Relaxed structures: P6322 Ni3N(0001) on F-43m AlSb(111)A

4 cells of Ni3N(0001) on 4 of AlSb(111)A, with [2-1-10] along [10-1]; the film is strained by −4.6% and −4.6% in the plane and +6.0% along its normal. The learned potential PET-MAD placed the film on the substrate, for up to three pairs of terminations. DFT then relaxed up to 6 Å on each side of the interface, with the rest of the substrate held and the rest of the film rigid, and the same atoms of each slab alone.

The interface (28 Al, 24 N, 72 Ni and 28 Sb atoms), relaxed in r2SCAN+rVV10:
152
Lattice="8.7189 0 0 -4.3594 7.5508 0 0 0 50.4" pbc="T T F"
Al 0.002 5.039 6.845
Sb 4.36 2.517 7.58
Sb 0.002 2.628 7.955
Sb -2.088 6.24 7.958
Sb 2.092 6.245 7.955
Al 0.003 0.008 8.513
Al 4.361 0.185 8.836
Al 2.34 3.688 8.831
Al 6.38 3.685 8.831
Sb 0.001 0 11.288
Sb 4.36 0.008 11.485
Sb 2.188 3.77 11.481
Sb 6.532 3.77 11.481
Al 2.18 1.258 12.307
Al 6.539 1.258 12.307
Al 0 5.034 12.307
Al 4.359 5.034 12.307
Sb 2.18 1.258 14.977
Sb 6.539 1.258 14.977
Sb 0 5.034 14.977
Sb 4.359 5.034 14.977
Al 0 2.517 15.867
Al 4.359 2.517 15.867
Al -2.18 6.292 15.867
Al 2.18 6.292 15.867
Sb 0 2.517 18.536
Sb 4.359 2.517 18.536
Sb -2.18 6.292 18.536
Sb 2.18 6.292 18.536
Al 0 0 19.426
Al 4.359 0 19.426
Al -2.18 3.775 19.426
Al 2.18 3.775 19.426
Sb 0 0 22.096
Sb 4.359 0 22.096
Sb -2.18 3.775 22.096
Sb 2.18 3.775 22.096
Al 2.18 1.258 22.986
Al 6.539 1.258 22.986
Al 0 5.034 22.986
Al 4.359 5.034 22.986
Sb 2.176 1.243 25.647
Sb 6.551 1.24 25.646
Sb 4.371 5.033 25.648
Sb 0.003 5.024 25.694
Al 0.002 2.497 26.548
Al 4.363 2.507 26.464
Al -2.18 6.289 26.565
Al 2.196 6.282 26.55
Sb 0.088 2.194 29.214
Sb 4.358 2.51 29.16
Sb -2.579 6.414 29.218
Sb 2.444 6.575 29.206
Al -2.041 3.811 29.525
Al 2.104 3.918 29.528
Al -0.079 7.393 29.523
Ni 1.422 0.021 31.436
Ni 7.99 1.237 31.414
Ni 3.66 1.266 31.447
Ni 5.78 2.536 31.446
Ni 3.627 3.746 31.449
Ni 3.645 6.302 31.417
Ni 1.423 2.546 31.456
Ni -0.683 3.718 31.463
Ni -2.873 5.047 31.467
Ni 1.483 5.109 31.47
Ni -0.818 6.28 31.469
Ni 1.436 7.515 31.464
N 2.18 1.263 32.499
N 6.543 1.262 32.493
N -0.003 5.036 32.506
N 4.351 5.04 32.498
Ni 0.71 1.244 33.646
Ni 2.891 2.54 33.649
Ni 7.249 2.534 33.647
Ni 5.106 3.78 33.648
Ni -3.645 6.317 33.641
Ni 2.93 7.549 33.637
Ni 2.924 0.008 33.653
Ni 5.075 1.243 33.652
Ni 0.751 3.784 33.665
Ni -1.462 5.009 33.675
Ni 2.898 5.015 33.658
Ni 0.705 6.318 33.66
N -0.004 2.518 34.759
N 4.357 2.52 34.758
N -2.188 6.298 34.76
N 2.178 6.3 34.757
Ni 1.418 0.003 35.874
Ni 5.78 0.004 35.871
Ni 3.641 1.238 35.872
Ni 8.001 1.237 35.872
Ni 1.462 2.542 35.874
Ni 5.822 2.542 35.873
Ni -0.759 3.775 35.878
Ni 3.6 3.779 35.871
Ni 1.461 5.017 35.875
Ni 5.818 5.013 35.872
Ni -0.721 6.318 35.878
Ni 3.641 6.32 35.875
N 2.174 1.26 36.987
N 6.534 1.26 36.987
N -0.005 5.036 36.987
N 4.354 5.036 36.987
Ni 2.926 0.004 38.111
Ni 7.285 0.004 38.111
Ni 0.71 1.238 38.108
Ni 5.069 1.238 38.108
Ni 2.886 2.541 38.11
Ni 7.245 2.541 38.11
Ni 0.746 3.779 38.111
Ni 5.106 3.779 38.111
Ni -1.47 5.013 38.108
Ni 2.889 5.013 38.108
Ni 0.706 6.316 38.11
Ni 5.065 6.316 38.11
N -0.006 2.519 39.224
N 4.353 2.519 39.224
N -2.186 6.295 39.224
N 2.174 6.295 39.224
Ni 1.417 0.009 40.331
Ni 5.777 0.009 40.331
Ni 3.634 1.233 40.332
Ni 7.993 1.233 40.332
Ni 1.466 2.538 40.334
Ni 5.825 2.538 40.334
Ni -0.762 3.784 40.331
Ni 3.597 3.784 40.331
Ni 1.454 5.008 40.332
Ni 5.813 5.008 40.332
Ni -0.714 6.313 40.334
Ni 3.646 6.313 40.334
N 2.173 1.259 41.472
N 6.533 1.259 41.472
N -0.007 5.035 41.472
N 4.353 5.035 41.472
Ni 0.69 1.257 42.589
Ni 5.05 1.257 42.589
Ni -1.441 2.547 42.583
Ni 2.918 2.547 42.583
Ni 0.738 3.749 42.588
Ni 5.098 3.749 42.588
Ni -1.49 5.033 42.589
Ni 2.87 5.033 42.589
Ni -3.621 6.322 42.583
Ni 0.738 6.322 42.583
Ni -1.442 7.524 42.588
Ni 2.918 7.524 42.588
N -0.005 2.518 43.587
N 4.354 2.518 43.587
N -2.185 6.293 43.587
N 2.175 6.293 43.587

The strained slab of P6322 Ni3N(0001) alone (24 N and 72 Ni atoms), relaxed in r2SCAN+rVV10:
96
Lattice="8.7189 0 0 -4.3594 7.5508 0 0 0 25.6" pbc="T T F"
Ni -0.755 3.736 6.75
Ni 3.605 3.736 6.75
Ni -2.934 7.512 6.75
Ni 1.425 7.512 6.749
Ni -0.667 1.256 6.755
Ni 3.692 1.256 6.755
Ni 1.428 2.567 6.754
Ni 5.788 2.567 6.754
Ni -2.847 5.032 6.755
Ni 1.513 5.032 6.755
Ni -0.751 6.343 6.754
Ni 3.608 6.343 6.754
N 2.184 1.261 7.692
N 6.543 1.26 7.691
N 0.004 5.036 7.691
N 4.364 5.036 7.692
Ni 2.934 0.013 8.922
Ni 7.293 0.013 8.922
Ni 0.728 1.232 8.922
Ni 5.088 1.232 8.922
Ni 2.885 2.535 8.919
Ni 7.245 2.535 8.918
Ni 0.755 3.789 8.922
Ni 5.114 3.789 8.922
Ni -1.451 5.007 8.923
Ni 2.908 5.007 8.923
Ni 0.706 6.31 8.918
Ni 5.065 6.31 8.919
N 0.001 2.517 10.004
N 4.36 2.517 10.005
N -2.179 6.292 10.005
N 2.18 6.292 10.005
Ni -0.715 1.237 11.133
Ni 3.645 1.237 11.133
Ni 1.465 2.538 11.136
Ni 5.824 2.538 11.136
Ni -0.749 3.774 11.136
Ni 3.61 3.774 11.136
Ni -2.894 5.012 11.133
Ni 1.465 5.012 11.133
Ni -0.715 6.313 11.136
Ni 3.644 6.313 11.136
Ni -2.929 7.549 11.136
Ni 1.431 7.549 11.136
N 2.18 1.258 12.245
N 6.54 1.258 12.245
N 0.001 5.033 12.245
N 4.36 5.033 12.245
Ni 2.932 0.002 13.369
Ni 7.291 0.002 13.369
Ni 0.716 1.235 13.366
Ni 5.075 1.235 13.366
Ni 2.892 2.539 13.368
Ni 7.251 2.539 13.368
Ni 0.752 3.777 13.369
Ni 5.112 3.777 13.369
Ni -1.464 5.011 13.366
Ni 2.895 5.011 13.366
Ni 0.712 6.314 13.368
Ni 5.072 6.314 13.368
N 0 2.517 14.482
N 4.36 2.517 14.482
N -2.18 6.293 14.482
N 2.18 6.293 14.482
Ni 1.424 0.006 15.589
Ni 5.783 0.006 15.589
Ni 3.64 1.23 15.59
Ni 7.999 1.23 15.59
Ni 1.472 2.536 15.592
Ni 5.831 2.536 15.592
Ni -0.756 3.782 15.589
Ni 3.603 3.782 15.589
Ni 1.46 5.006 15.59
Ni 5.819 5.006 15.59
Ni -0.708 6.311 15.592
Ni 3.652 6.311 15.592
N 2.179 1.257 16.73
N 6.539 1.257 16.73
N 0 5.032 16.73
N 4.359 5.032 16.73
Ni 0.696 1.255 17.848
Ni 5.056 1.255 17.848
Ni -1.435 2.544 17.841
Ni 2.924 2.544 17.841
Ni 0.744 3.746 17.846
Ni 5.104 3.746 17.846
Ni -1.483 5.03 17.848
Ni 2.876 5.03 17.848
Ni -3.615 6.32 17.841
Ni 0.745 6.32 17.841
Ni -1.436 7.522 17.846
Ni 2.924 7.522 17.846
N 0.001 2.515 18.845
N 4.36 2.515 18.845
N -2.179 6.291 18.845
N 2.181 6.291 18.845

The interface (28 Al, 24 N, 72 Ni and 28 Sb atoms), relaxed in r2SCAN+rVV10:
152
Lattice="8.7189 0 0 -4.3594 7.5508 0 0 0 50.4" pbc="T T F"
Sb 4.359 2.458 6.776
Sb -2.126 6.327 6.781
Sb 2.126 6.329 6.784
Al 4.357 0.007 7.944
Al 2.756 4.11 8.015
Al 5.966 4.109 8.018
Al 4.362 6.901 8.017
Sb 0.003 0.021 10.606
Sb 4.361 0.006 10.624
Sb -2.167 3.775 10.607
Sb 2.175 3.778 10.607
Al 2.193 1.262 11.494
Al 6.529 1.259 11.493
Al 4.364 5.043 11.504
Al 0.002 5.053 11.493
Sb 2.18 1.258 14.172
Sb 6.539 1.258 14.172
Sb 0 5.034 14.172
Sb 4.359 5.034 14.172
Al 0 2.517 15.062
Al 4.359 2.517 15.062
Al -2.18 6.292 15.062
Al 2.18 6.292 15.062
Sb 0 2.517 17.732
Sb 4.359 2.517 17.732
Sb -2.18 6.292 17.732
Sb 2.18 6.292 17.732
Al 0 0 18.622
Al 4.359 0 18.622
Al -2.18 3.775 18.622
Al 2.18 3.775 18.622
Sb 0 0 21.291
Sb 4.359 0 21.291
Sb -2.18 3.775 21.291
Sb 2.18 3.775 21.291
Al 2.18 1.258 22.181
Al 6.539 1.258 22.181
Al 0 5.034 22.181
Al 4.359 5.034 22.181
Sb 2.18 1.258 24.851
Sb 6.539 1.258 24.851
Sb 0 5.034 24.851
Sb 4.359 5.034 24.851
Al -0.013 2.522 25.7
Al 4.347 2.521 25.766
Al -2.193 6.298 25.769
Al 2.166 6.299 25.77
Sb -0.218 2.596 28.351
Sb 4.153 2.558 28.442
Sb -2.365 6.385 28.449
Sb 1.917 6.402 28.446
Al 8.477 0.212 29.42
Al 1.837 3.815 29.405
Al 6.406 3.798 29.414
Al 4.113 0.095 29.486
Sb 4.12 5.127 30.538
N 4.013 0.152 31.32
N 8.37 0.252 31.283
N 1.764 3.888 31.268
N 6.269 3.889 31.28
Ni 6.927 0.166 32.447
Ni 2.573 0.163 32.457
Ni 0.354 1.444 32.476
Ni 4.699 1.394 32.474
Ni 2.543 2.706 32.46
Ni 6.933 2.677 32.486
Ni 0.371 3.938 32.461
Ni 4.809 3.909 32.548
Ni 2.521 5.148 32.47
Ni -1.828 5.191 32.451
Ni 0.366 6.481 32.472
Ni 4.702 6.523 32.494
N 1.819 1.425 33.555
N 6.168 1.42 33.556
N -0.368 5.201 33.553
N 3.989 5.205 33.636
Ni 5.457 0.142 34.697
Ni 1.096 0.15 34.7
Ni 3.269 1.457 34.703
Ni 7.626 1.453 34.705
Ni 1.054 2.678 34.698
Ni 5.422 2.672 34.718
Ni -1.081 3.924 34.694
Ni 3.283 3.915 34.735
Ni 1.088 5.224 34.701
Ni 5.45 5.239 34.742
Ni -1.129 6.455 34.691
Ni 3.22 6.455 34.733
N 3.985 0.168 35.808
N 8.346 0.178 35.818
N 1.795 3.943 35.817
N 6.175 3.942 35.82
Ni 2.521 0.154 36.938
Ni 6.876 0.156 36.939
Ni 4.689 1.449 36.941
Ni 0.337 1.458 36.936
Ni 2.55 2.692 36.945
Ni 6.914 2.688 36.945
Ni 0.335 3.929 36.941
Ni 4.703 3.927 36.947
Ni -1.843 5.231 36.94
Ni 2.51 5.227 36.942
Ni 0.373 6.466 36.938
Ni 4.733 6.474 36.95
N 1.797 1.432 38.057
N 6.157 1.432 38.057
N -0.383 5.207 38.057
N 3.977 5.207 38.057
Ni 1.087 0.145 39.166
Ni 5.447 0.145 39.166
Ni 3.267 1.458 39.167
Ni 7.626 1.458 39.167
Ni 1.04 2.69 39.166
Ni 5.399 2.69 39.166
Ni -1.092 3.92 39.166
Ni 3.267 3.92 39.166
Ni 1.087 5.233 39.167
Ni 5.446 5.233 39.167
Ni -1.14 6.465 39.166
Ni 3.219 6.465 39.166
N 3.978 0.172 40.283
N 8.337 0.172 40.283
N 1.798 3.948 40.283
N 6.157 3.948 40.283
Ni 2.505 0.152 41.377
Ni 6.865 0.152 41.377
Ni 0.34 1.453 41.381
Ni 4.7 1.453 41.381
Ni 2.55 2.68 41.376
Ni 6.909 2.68 41.376
Ni 0.326 3.927 41.377
Ni 4.685 3.927 41.377
Ni -1.839 5.229 41.381
Ni 2.52 5.229 41.381
Ni 0.37 6.455 41.376
Ni 4.729 6.455 41.376
N 1.799 1.429 42.585
N 6.159 1.429 42.585
N -0.38 5.205 42.585
N 3.979 5.205 42.585
Ni 1.052 0.12 43.548
Ni 5.411 0.12 43.548
Ni 3.313 1.436 43.54
Ni 7.673 1.436 43.54
Ni 1.043 2.737 43.544
Ni 5.402 2.737 43.544
Ni -1.128 3.895 43.548
Ni 3.232 3.895 43.548
Ni 1.134 5.212 43.54
Ni 5.493 5.212 43.54
Ni -1.137 6.513 43.544
Ni 3.223 6.513 43.544

The strained slab of P6322 Ni3N(0001) alone (24 N and 72 Ni atoms), relaxed in r2SCAN+rVV10:
96
Lattice="8.7189 0 0 -4.3594 7.5508 0 0 0 25.6" pbc="T T F"
N 3.862 0.235 6.816
N 8.221 0.235 6.816
N 1.682 4.01 6.816
N 6.042 4.01 6.816
Ni 2.412 0.209 7.775
Ni 6.771 0.209 7.775
Ni 0.202 1.508 7.772
Ni 4.561 1.508 7.772
Ni 2.432 2.771 7.775
Ni 6.791 2.771 7.775
Ni 0.232 3.985 7.775
Ni 4.592 3.985 7.775
Ni -1.978 5.283 7.772
Ni 2.381 5.283 7.772
Ni 0.252 6.546 7.775
Ni 4.612 6.546 7.775
N 1.68 1.497 8.879
N 6.04 1.497 8.879
N -0.499 5.272 8.879
N 3.86 5.272 8.879
Ni 0.969 0.212 10.004
Ni 5.329 0.212 10.004
Ni 3.141 1.523 10.015
Ni 7.5 1.523 10.015
Ni 0.919 2.75 10.008
Ni 5.279 2.75 10.008
Ni -1.211 3.988 10.004
Ni 3.149 3.988 10.004
Ni 0.961 5.298 10.015
Ni 5.32 5.298 10.015
Ni -1.26 6.526 10.008
Ni 3.099 6.526 10.008
N 3.861 0.234 11.116
N 8.22 0.234 11.116
N 1.681 4.009 11.116
N 6.041 4.009 11.116
Ni 2.397 0.214 12.236
Ni 6.756 0.214 12.236
Ni 0.211 1.518 12.232
Ni 4.57 1.518 12.232
Ni 2.433 2.756 12.238
Ni 6.793 2.756 12.238
Ni 0.217 3.99 12.236
Ni 4.577 3.99 12.236
Ni -1.969 5.294 12.232
Ni 2.391 5.294 12.232
Ni 0.254 6.532 12.238
Ni 4.613 6.532 12.238
N 1.677 1.495 13.35
N 6.037 1.495 13.35
N -0.503 5.271 13.35
N 3.857 5.271 13.35
Ni 0.967 0.208 14.459
Ni 5.327 0.208 14.459
Ni 3.147 1.521 14.461
Ni 7.506 1.521 14.461
Ni 0.92 2.754 14.46
Ni 5.279 2.754 14.46
Ni -1.212 3.984 14.459
Ni 3.147 3.984 14.459
Ni 0.967 5.297 14.461
Ni 5.326 5.297 14.461
Ni -1.26 6.529 14.46
Ni 3.099 6.529 14.46
N 3.858 0.236 15.576
N 8.217 0.236 15.576
N 1.678 4.011 15.576
N 6.037 4.011 15.576
Ni 2.385 0.216 16.671
Ni 6.745 0.216 16.671
Ni 0.22 1.517 16.675
Ni 4.58 1.517 16.675
Ni 2.43 2.744 16.67
Ni 6.789 2.744 16.67
Ni 0.206 3.991 16.671
Ni 4.565 3.991 16.671
Ni -1.959 5.292 16.675
Ni 2.4 5.292 16.675
Ni 0.25 6.519 16.67
Ni 4.609 6.519 16.67
N 1.679 1.493 17.879
N 6.039 1.493 17.879
N -0.5 5.268 17.879
N 3.859 5.268 17.879
Ni 0.932 0.184 18.841
Ni 5.292 0.184 18.841
Ni 3.193 1.5 18.834
Ni 7.553 1.5 18.834
Ni 0.923 2.801 18.838
Ni 5.282 2.801 18.838
Ni -1.248 3.959 18.841
Ni 3.112 3.959 18.841
Ni 1.014 5.275 18.834
Ni 5.373 5.275 18.834
Ni -1.257 6.577 18.838
Ni 3.103 6.577 18.838

The interface (28 Al, 24 N, 72 Ni and 28 Sb atoms), relaxed in r2SCAN+rVV10:
152
Lattice="8.7189 0 0 -4.3594 7.5508 0 0 0 50.4" pbc="T T F"
Al 0.002 5.039 6.639
Sb 4.36 2.517 7.375
Sb 0.002 2.628 7.75
Sb 2.092 6.245 7.749
Sb -2.088 6.24 7.753
Al 0.003 0.008 8.308
Al 4.361 0.185 8.63
Al 2.34 3.688 8.626
Al 6.38 3.685 8.626
Sb 0.001 0 11.082
Sb 4.36 0.008 11.279
Sb 2.188 3.77 11.276
Sb 6.532 3.77 11.275
Al 2.18 1.258 12.102
Al 6.539 1.258 12.102
Al 0 5.034 12.102
Al 4.359 5.034 12.102
Sb 2.18 1.258 14.771
Sb 6.539 1.258 14.771
Sb 0 5.034 14.771
Sb 4.359 5.034 14.771
Al 0 2.517 15.661
Al 4.359 2.517 15.661
Al -2.18 6.292 15.661
Al 2.18 6.292 15.661
Sb 0 2.517 18.331
Sb 4.359 2.517 18.331
Sb -2.18 6.292 18.331
Sb 2.18 6.292 18.331
Al 0 0 19.221
Al 4.359 0 19.221
Al -2.18 3.775 19.221
Al 2.18 3.775 19.221
Sb 0 0 21.89
Sb 4.359 0 21.89
Sb -2.18 3.775 21.89
Sb 2.18 3.775 21.89
Al 2.18 1.258 22.78
Al 6.539 1.258 22.78
Al 0 5.034 22.78
Al 4.359 5.034 22.78
Sb 2.166 1.255 25.433
Sb 6.541 1.253 25.428
Sb 4.356 5.043 25.433
Sb -0.014 5.041 25.456
Al 4.355 2.517 26.283
Al -0.007 2.513 26.351
Al -2.197 6.302 26.377
Al 2.181 6.293 26.356
Sb 4.341 2.516 28.933
Sb -0.027 2.394 29
Sb -2.329 6.378 29.032
Sb 2.296 6.376 29.004
Al -2.186 3.792 29.775
Al 2.159 3.784 29.774
Al -0.005 7.529 29.773
N 2.187 3.764 31.628
N 6.532 3.766 31.627
N -0.003 7.538 31.626
N -4.337 7.528 31.718
Ni 1.454 0.027 32.712
Ni 5.787 0.014 32.743
Ni 3.628 1.224 32.74
Ni 7.971 1.218 32.682
Ni 1.49 2.519 32.747
Ni 5.845 2.514 32.747
Ni -0.749 3.784 32.74
Ni 3.614 3.783 32.749
Ni 1.446 4.994 32.742
Ni 5.806 4.993 32.748
Ni 3.675 6.272 32.706
Ni -0.688 6.288 32.753
N 0.002 2.504 33.805
N 4.364 2.505 33.82
N -2.172 6.278 33.816
N 2.179 6.281 33.808
Ni 7.259 0.023 34.924
Ni 0.759 1.246 34.934
Ni 5.075 6.255 34.94
Ni 2.887 0.008 34.972
Ni 5.12 1.257 34.971
Ni 2.907 2.475 34.975
Ni 7.271 2.478 34.971
Ni 0.713 3.789 34.955
Ni 5.068 3.789 34.968
Ni -1.418 5.028 34.965
Ni 2.935 5.039 34.974
Ni 0.726 6.257 34.97
N 2.179 3.764 36.062
N 6.542 3.766 36.064
N 0.004 7.541 36.067
N 4.36 7.54 36.051
Ni 1.463 0.006 37.181
Ni 5.831 0.009 37.182
Ni 3.609 1.241 37.193
Ni 7.972 1.243 37.18
Ni 1.468 2.478 37.179
Ni 5.831 2.483 37.186
Ni -0.716 3.786 37.191
Ni 3.642 3.784 37.189
Ni 1.429 5.016 37.193
Ni 5.787 5.021 37.185
Ni -0.707 6.258 37.189
Ni 3.65 6.259 37.177
N 0.005 2.504 38.3
N 4.365 2.504 38.3
N -2.174 6.279 38.3
N 2.185 6.279 38.3
Ni 2.896 0.014 39.409
Ni 7.255 0.014 39.409
Ni 0.763 1.244 39.411
Ni 5.122 1.244 39.411
Ni 2.895 2.475 39.409
Ni 7.255 2.475 39.409
Ni 0.716 3.789 39.409
Ni 5.076 3.789 39.409
Ni -1.417 5.02 39.411
Ni 2.942 5.02 39.411
Ni 0.716 6.25 39.409
Ni 5.075 6.25 39.409
N 2.185 3.761 40.526
N 6.544 3.761 40.526
N 0.005 7.537 40.526
N 4.364 7.537 40.526
Ni 1.475 0.001 41.624
Ni 5.835 0.001 41.624
Ni 3.611 1.251 41.62
Ni 7.97 1.251 41.62
Ni 1.463 2.476 41.62
Ni 5.822 2.476 41.62
Ni -0.705 3.776 41.624
Ni 3.655 3.776 41.624
Ni 1.431 5.026 41.62
Ni 5.79 5.026 41.62
Ni -0.717 6.252 41.62
Ni 3.642 6.252 41.62
N 0.004 2.501 42.828
N 4.364 2.501 42.828
N -2.175 6.276 42.828
N 2.184 6.276 42.828
Ni 2.939 0.035 43.788
Ni 7.298 0.035 43.788
Ni 0.767 1.193 43.784
Ni 5.127 1.193 43.784
Ni 2.856 2.493 43.791
Ni 7.216 2.493 43.791
Ni 0.759 3.81 43.788
Ni 5.119 3.81 43.788
Ni -1.413 4.968 43.784
Ni 2.947 4.968 43.784
Ni 0.676 6.269 43.791
Ni 5.036 6.269 43.791
